Relaxed crystal structures

Cr3Co2GeN (Fd-3m), relaxed in LDA:
{"group": "Fd-3m", "origin": 2, "cell": {"a": 10.381}, "sites": [["Ge", "16c", 0, 0, 0], ["Cr", "48f", 0.4387, 0.125, 0.125], ["Co", "32e", 0.2128, 0.2128, 0.2128], ["N", "16d", 0.5, 0.5, 0.5]]}

Mo3Fe2GeN (Fd-3m), relaxed in LDA:
{"group": "Fd-3m", "origin": 2, "cell": {"a": 10.948}, "sites": [["Ge", "16c", 0, 0, 0], ["Mo", "48f", 0.4294, 0.125, 0.125], ["Fe", "32e", 0.2083, 0.2083, 0.2083], ["N", "16d", 0.5, 0.5, 0.5]]}

Mo3Mn2GeN (Fd-3m), relaxed in LDA:
{"group": "Fd-3m", "origin": 2, "cell": {"a": 10.955}, "sites": [["Ge", "16c", 0, 0, 0], ["Mo", "48f", 0.427, 0.125, 0.125], ["Mn", "32e", 0.2074, 0.2074, 0.2074], ["N", "16d", 0.5, 0.5, 0.5]]}

Cr3Co2AsN (Fd-3m), relaxed in LDA:
{"group": "Fd-3m", "origin": 2, "cell": {"a": 10.384}, "sites": [["As", "16c", 0, 0, 0], ["Cr", "48f", 0.4383, 0.125, 0.125], ["Co", "32e", 0.2124, 0.2124, 0.2124], ["N", "16d", 0.5, 0.5, 0.5]]}
